Relaxed structures from a DFT study of these cases:
- Mo(CO)6 adsorbed on a full inhibitor layer of HCOOH (bound by HCOOH + OH* → CHO2* + H2O; 4.1 per nm²) on amorphous SiO2 with 4.1 OH per nm²
- the reaction [CHO2]* + Mo(CO)6 → [CHO2]Mo(CO)5* + CO at a full inhibitor layer of HCOOH (bound by HCOOH + OH* → CHO2* + H2O; 4.1 per nm²) on amorphous SiO2 with 4.1 OH per nm²
- the reaction Mo(CO)6 → Mo(CO)5* + CO at a full inhibitor layer of HCOOH (bound by HCOOH + OH* → CHO2* + H2O; 4.1 per nm²) on amorphous SiO2 with 4.1 OH per nm²
- Mo(CO)6 adsorbed on a full inhibitor layer of HCOOH (bound by HCOOH + OH* → CHO2* + H2O; 4.1 per nm²), less one molecule per cell, on amorphous SiO2 with 4.1 OH per nm²
- the reaction [CHO2]* + Mo(CO)6 → [CHO2]Mo(CO)5* + CO at a full inhibitor layer of HCOOH (bound by HCOOH + OH* → CHO2* + H2O; 4.1 per nm²), less one molecule per cell, on amorphous SiO2 with 4.1 OH per nm²
- the reaction Mo(CO)6 → Mo(CO)5* + CO at a full inhibitor layer of HCOOH (bound by HCOOH + OH* → CHO2* + H2O; 4.1 per nm²), less one molecule per cell, on amorphous SiO2 with 4.1 OH per nm²

They can include metastable forms and reference structures, such as a clean host or a free molecule. Learned potentials proposed many of the starting structures, and made any amorphous part.

A slab (C10H12MoO70Si29), relaxed in r2SCAN+rVV10 with the first 34 atoms held:
122
Lattice="12.0481 0 0 -0.1842 12.0409 0 0 0 27.5" pbc="T T F"
H 6.495 8.504 6
H 1.397 2.37 6.221
H 5.891 4.253 6.189
H 11.44 11.547 6.235
O 0.269 11.591 6.618
O 0.771 2.226 6.933
O 8.161 3.645 7.092
H 10.633 4.226 7.212
Si 6.606 3.958 7.436
Si 6.571 8.685 7.449
Si 0.771 0.764 7.654
O 7.192 10.182 7.743
H 2.94 4.14 7.884
Si 9.444 3.98 8.027
O 5.941 2.668 8.148
O 7.549 7.546 8.092
O 5.076 8.57 8.086
O 2.237 0.405 8.21
O 6.488 5.182 8.481
O 9.145 0.083 8.704
O 11.695 0.874 8.784
O 9.067 5.368 8.81
O 3.884 10.753 8.875
O 9.703 2.679 8.951
Si 7.654 6.183 8.968
Si 7.948 10.878 9
Si 3.326 0.06 9.347
Si 10.2 1.178 9.301
Si 4.285 9.267 9.312
O 8.806 9.659 9.647
O 2.968 8.441 9.835
O 6.863 11.426 10.101
O 5.329 9.28 10.562
O 2.308 11.819 10.685
Si 3.016 4.297 9.325
O 3.056 5.895 9.415
O 4.475 1.159 9.657
Si 5.356 2.513 9.658
O 4.378 3.74 9.991
O 1.804 3.623 10.165
O 7.334 6.402 10.546
Si 2.867 7.008 10.537
O 6.536 2.633 10.775
O 10.314 1.081 10.908
O 1.403 6.763 11.189
Si 9.192 9.471 11.224
O 11.728 3.246 11.537
O 10.671 9.99 11.536
O 4.134 7.016 11.559
O 9.044 3.183 11.73
Si 1.295 3.31 11.675
O 8.989 7.957 11.735
Si 7.097 11.482 11.705
Si 10.444 2.356 11.91
Si 4.954 8.389 11.907
Si 7.605 2.467 11.97
Si 7.654 7.068 11.98
Si 1.983 0.278 12.138
O 7.881 0.879 12.108
O 8.175 10.37 12.088
O 1.954 1.917 12.212
O 0.292 11.806 12.32
O 6.394 7.967 12.497
O 1.638 4.592 12.645
Si 1.137 6.149 12.662
O 5.832 11.245 12.689
Si 11.385 10.63 12.844
O 3.969 9.223 12.871
O 7.936 6.021 13.195
O 11.647 6.237 13.194
O 2.74 11.576 13.23
O 10.662 1.866 13.427
O 7.139 2.904 13.469
O 0.171 9.386 13.453
O 1.908 7.202 13.637
O 10.287 11.301 13.863
Si 3.328 10.251 13.952
Si 5.861 11.344 14.321
Si 1.133 8.455 14.367
Si 10.196 0.743 14.479
O 6.076 0.852 14.732
Si 7.27 1.921 14.756
Si 8.242 6.355 14.756
Si 11.239 6.521 14.758
O 7.195 10.518 14.828
O 8.666 1.119 14.877
O 9.718 6.998 14.852
O 2.288 9.44 14.896
O 4.533 10.695 14.927
O 5.455 6.205 15.071
O 0.921 0.105 15.28
O 7.23 7.556 15.309
C 5.916 7.27 15.381
O 0.141 7.68 15.401
O 11.442 5.086 15.528
C 0.575 4.487 15.838
O 8.277 5.122 15.809
H 5.341 8.124 15.76
O 10.962 0.884 15.931
O 0.679 3.304 15.923
H 7.58 4.434 15.853
H 1.398 5.198 16.011
C 0.208 0.577 16.123
O 6.961 2.873 16.062
C 7.575 10.556 16.129
H 8.491 9.979 16.283
C 5.938 2.668 16.983
O 6.975 11.155 16.975
H 0.514 0.802 17.149
H 5.665 1.611 17.074
O 5.477 3.578 17.583
O 9.709 8.617 17.743
C 9.306 7.545 17.848
Mo 8.713 5.637 18.2
C 10.678 5.145 18.329
C 6.748 6.235 18.333
O 11.783 4.921 18.547
O 5.694 6.644 18.503
C 8.303 3.7 18.738
O 8.15 2.63 19.111
C 8.854 6.059 20.095
O 8.927 6.313 21.215

A slab (C5H12O65Si29), relaxed in r2SCAN+rVV10 with the first 34 atoms held:
111
Lattice="12.0481 0 0 -0.1842 12.0409 0 0 0 25" pbc="T T F"
H 6.495 8.504 6
H 1.397 2.37 6.221
H 5.891 4.253 6.189
H 11.44 11.547 6.235
O 0.269 11.591 6.618
O 0.771 2.226 6.933
O 8.161 3.645 7.092
H 10.633 4.226 7.212
Si 6.606 3.958 7.436
Si 6.571 8.685 7.449
Si 0.771 0.764 7.654
O 7.192 10.182 7.744
H 2.94 4.14 7.884
Si 9.444 3.98 8.027
O 5.941 2.668 8.148
O 7.549 7.546 8.092
O 5.076 8.57 8.086
O 2.237 0.405 8.21
O 6.488 5.182 8.481
O 9.145 0.083 8.704
O 11.695 0.874 8.784
O 9.067 5.368 8.81
O 3.884 10.753 8.875
O 9.703 2.679 8.951
Si 7.654 6.183 8.968
Si 7.948 10.878 9.001
Si 3.326 0.06 9.347
Si 10.2 1.178 9.301
Si 4.285 9.267 9.312
O 8.806 9.659 9.647
O 2.968 8.441 9.835
O 6.863 11.426 10.101
O 5.329 9.28 10.562
O 2.308 11.819 10.685
Si 3.001 4.298 9.331
O 2.989 5.892 9.47
O 4.472 1.165 9.659
Si 5.355 2.52 9.662
O 4.372 3.749 9.985
O 1.793 3.594 10.156
O 7.31 6.457 10.516
Si 2.848 7.026 10.581
O 6.527 2.643 10.791
O 10.328 1.096 10.906
Si 9.202 9.482 11.215
O 1.408 6.801 11.303
O 10.686 10.007 11.485
O 11.728 3.269 11.571
O 4.137 7.028 11.577
Si 1.301 3.306 11.674
O 9.017 7.969 11.728
Si 7.103 11.483 11.709
O 9.035 3.17 11.788
Si 10.447 2.357 11.925
Si 4.981 8.39 11.922
Si 7.587 2.454 11.998
Si 7.683 7.076 11.952
Si 2.004 0.284 12.139
O 7.908 0.875 12.074
O 8.187 10.372 12.09
O 1.968 1.922 12.22
O 0.309 11.822 12.3
O 6.419 7.94 12.517
O 1.687 4.573 12.649
O 5.862 11.274 12.732
Si 1.165 6.118 12.757
Si 11.438 10.607 12.782
O 4.002 9.227 12.892
O 8.047 5.913 13.002
O 2.766 11.582 13.221
O 0.276 9.361 13.304
O 10.735 1.814 13.416
O 11.693 6.108 13.364
O 7.062 2.819 13.498
O 1.912 7.164 13.762
O 10.371 11.227 13.865
Si 3.352 10.266 13.961
Si 1.138 8.487 14.36
Si 5.895 11.334 14.372
Si 10.262 0.677 14.452
Si 8.526 5.74 14.526
H 11.89 3.744 14.689
O 9.132 4.263 14.708
O 8.722 1.013 14.8
Si 7.359 1.886 14.802
O 7.166 10.379 14.83
O 6.168 0.809 14.868
Si 11.269 6.54 14.895
O 9.68 6.822 14.927
O 2.282 9.479 14.896
O 4.537 10.719 14.95
O 1.036 0.28 15.238
O 7.152 6.111 15.39
O 0.032 7.865 15.378
H 9.338 3.914 15.605
C 0.044 4.081 15.717
O 11.015 0.839 15.911
O 11.707 5.358 15.949
C 0.279 0.623 16.105
H 8.513 9.59 16.096
C 7.716 10.346 16.061
O 7.212 2.729 16.212
O 0.542 3.404 16.561
C 7.067 6.04 16.725
O 9.283 3.024 17.045
O 7.389 11.045 16.976
H 6.088 6.391 17.074
H 0.551 0.787 17.151
C 8.105 2.851 17.209
O 7.945 5.64 17.439
H 7.624 2.8 18.19

A slab (C11H12MoO71Si29), relaxed in r2SCAN+rVV10 with the first 34 atoms held:
124
Lattice="12.0481 0 0 -0.1842 12.0409 0 0 0 27.5" pbc="T T F"
H 6.495 8.504 6
H 1.397 2.37 6.221
H 5.891 4.253 6.189
H 11.44 11.547 6.235
O 0.269 11.591 6.618
O 0.771 2.226 6.933
O 8.161 3.645 7.092
H 10.633 4.226 7.212
Si 6.606 3.958 7.436
Si 6.571 8.685 7.449
Si 0.771 0.764 7.654
O 7.192 10.182 7.743
H 2.94 4.14 7.884
Si 9.444 3.98 8.027
O 5.941 2.668 8.148
O 7.549 7.546 8.092
O 5.076 8.57 8.086
O 2.237 0.405 8.21
O 6.488 5.182 8.481
O 9.145 0.083 8.704
O 11.695 0.874 8.784
O 9.067 5.368 8.81
O 3.884 10.753 8.875
O 9.703 2.679 8.951
Si 7.654 6.183 8.968
Si 7.948 10.878 9
Si 3.326 0.06 9.347
Si 10.2 1.178 9.301
Si 4.285 9.267 9.312
O 8.806 9.659 9.647
O 2.968 8.441 9.835
O 6.863 11.426 10.101
O 5.329 9.28 10.562
O 2.308 11.819 10.685
Si 3 4.298 9.329
O 3 5.894 9.452
O 4.475 1.164 9.66
Si 5.356 2.522 9.667
O 4.369 3.748 9.984
O 1.788 3.604 10.158
O 7.322 6.438 10.531
Si 2.852 7.02 10.57
O 6.52 2.656 10.81
O 10.32 1.084 10.906
Si 9.213 9.479 11.21
O 1.409 6.788 11.279
O 10.706 9.985 11.47
O 11.72 3.253 11.571
O 4.139 7.022 11.567
Si 1.293 3.305 11.674
O 9.007 7.971 11.725
Si 7.111 11.477 11.706
O 9.038 3.173 11.792
Si 10.442 2.344 11.923
Si 4.962 8.393 11.913
Si 7.589 2.457 12.01
Si 7.665 7.091 11.962
Si 2.011 0.287 12.14
O 7.895 0.876 12.067
O 8.218 10.391 12.088
O 1.952 1.919 12.214
O 0.323 11.805 12.308
O 6.407 7.978 12.508
O 1.658 4.571 12.652
Si 1.167 6.123 12.74
O 5.875 11.243 12.729
Si 11.465 10.572 12.769
O 3.967 9.233 12.864
O 7.987 6.005 13.109
O 2.784 11.609 13.232
O 11.685 6.149 13.325
O 0.302 9.326 13.283
O 10.701 1.797 13.422
O 7.139 2.797 13.541
O 1.933 7.16 13.734
O 4.115 3.244 13.922
O 10.401 11.18 13.863
Si 3.349 10.271 13.952
Si 10.259 0.622 14.433
Si 1.176 8.476 14.354
Si 5.908 11.265 14.367
Si 8.343 6.14 14.683
O 8.709 0.897 14.773
Si 7.359 1.794 14.798
Si 11.258 6.605 14.84
O 7.164 10.29 14.808
O 6.159 0.737 14.889
C 3.561 3.471 14.898
O 5.438 5.853 14.858
O 9.712 7.001 14.858
O 2.283 9.497 14.892
O 4.551 10.659 14.946
O 1.002 0.221 15.263
H 10.748 3.618 15.416
O 8.689 4.745 15.368
C 5.901 6.811 15.41
O 0.077 7.863 15.381
O 7.22 7.078 15.47
C 11.697 4.053 15.739
H 8.051 4.155 15.811
O 11.718 5.37 15.843
O 10.986 0.838 15.904
H 5.318 7.582 15.93
O 0.612 3.366 16.019
H 8.486 9.406 16.034
C 7.753 10.222 16.018
C 0.245 0.6 16.113
O 7.35 2.691 16.169
C 2.676 5.784 16.568
O 2.808 6.926 16.581
Mo 2.736 3.759 16.756
O 7.512 10.952 16.936
C 3.151 1.783 17.107
H 0.514 0.786 17.158
O 3.53 0.727 17.344
C 4.526 4.145 17.417
C 7.575 2.208 17.455
H 7.076 1.247 17.631
O 11.242 10.15 17.641
C 10.606 9.224 17.719
O 5.575 4.44 17.805
O 8.232 2.821 18.224
C 2.025 3.943 18.67
O 1.694 4.041 19.76

A slab (C10H12MoO70Si29), relaxed in r2SCAN+rVV10 with the first 34 atoms held:
122
Lattice="12.0481 0 0 -0.1842 12.0409 0 0 0 27.5" pbc="T T F"
H 6.495 8.504 6
H 1.397 2.37 6.221
H 5.891 4.253 6.189
H 11.44 11.547 6.235
O 0.269 11.591 6.618
O 0.771 2.226 6.933
O 8.161 3.645 7.092
H 10.633 4.226 7.212
Si 6.606 3.958 7.436
Si 6.571 8.685 7.449
Si 0.771 0.764 7.654
O 7.192 10.182 7.743
H 2.94 4.14 7.884
Si 9.444 3.98 8.027
O 5.941 2.668 8.148
O 7.549 7.546 8.092
O 5.076 8.57 8.086
O 2.237 0.405 8.21
O 6.488 5.182 8.481
O 9.145 0.083 8.704
O 11.695 0.874 8.784
O 9.067 5.368 8.81
O 3.884 10.753 8.875
O 9.703 2.679 8.951
Si 7.654 6.183 8.968
Si 7.948 10.878 9
Si 3.326 0.06 9.347
Si 10.2 1.178 9.301
Si 4.285 9.267 9.312
O 8.806 9.659 9.647
O 2.968 8.441 9.835
O 6.863 11.426 10.101
O 5.329 9.28 10.562
O 2.308 11.819 10.685
Si 2.999 4.298 9.329
O 3 5.894 9.452
O 4.474 1.164 9.66
Si 5.355 2.522 9.666
O 4.368 3.748 9.984
O 1.787 3.605 10.159
O 7.323 6.438 10.531
Si 2.852 7.02 10.569
O 6.52 2.657 10.807
O 10.32 1.083 10.907
Si 9.215 9.479 11.21
O 1.409 6.788 11.278
O 10.71 9.983 11.468
O 11.721 3.252 11.575
O 4.139 7.022 11.567
Si 1.294 3.306 11.676
O 9.006 7.972 11.725
Si 7.112 11.476 11.706
O 9.038 3.173 11.787
Si 10.441 2.344 11.923
Si 4.961 8.394 11.913
Si 7.588 2.46 12.006
Si 7.664 7.092 11.963
Si 2.012 0.287 12.141
O 7.891 0.878 12.071
O 8.222 10.393 12.086
O 1.954 1.919 12.215
O 0.322 11.806 12.309
O 6.405 7.978 12.509
O 1.658 4.572 12.653
Si 1.166 6.124 12.74
O 5.878 11.233 12.729
Si 11.463 10.574 12.769
O 3.964 9.233 12.862
O 7.986 6.008 13.112
O 2.783 11.608 13.234
O 11.684 6.151 13.324
O 0.298 9.331 13.291
O 10.691 1.8 13.425
O 7.14 2.808 13.536
O 1.931 7.163 13.733
O 4.115 3.23 13.94
O 10.39 11.185 13.853
Si 3.349 10.27 13.953
Si 10.245 0.622 14.43
Si 1.174 8.477 14.358
Si 5.907 11.269 14.367
Si 8.341 6.15 14.686
O 8.698 0.905 14.78
Si 7.347 1.803 14.793
Si 11.259 6.606 14.84
O 7.179 10.32 14.824
O 6.145 0.749 14.87
C 3.555 3.451 14.914
O 5.473 5.806 14.92
O 9.714 7.004 14.86
O 2.284 9.496 14.894
O 4.554 10.654 14.944
O 0.987 0.196 15.267
H 10.736 3.623 15.389
O 8.68 4.759 15.384
C 5.911 6.799 15.43
O 0.078 7.861 15.386
O 7.222 7.104 15.463
C 11.686 4.048 15.723
H 8.034 4.162 15.806
O 11.715 5.365 15.839
O 10.972 0.82 15.905
H 5.309 7.57 15.928
O 0.595 3.353 16.002
C 0.227 0.567 16.118
H 8.492 9.519 16.121
C 7.699 10.275 16.068
O 7.331 2.701 16.162
C 2.675 5.761 16.569
O 2.822 6.901 16.574
Mo 2.711 3.736 16.764
O 7.345 10.972 16.975
C 3.109 1.757 17.119
H 0.491 0.734 17.168
O 3.481 0.7 17.358
C 7.567 2.226 17.45
C 4.495 4.098 17.455
H 7.042 1.283 17.647
O 5.54 4.372 17.87
O 8.258 2.828 18.198
C 1.97 3.928 18.666
O 1.62 4.03 19.75
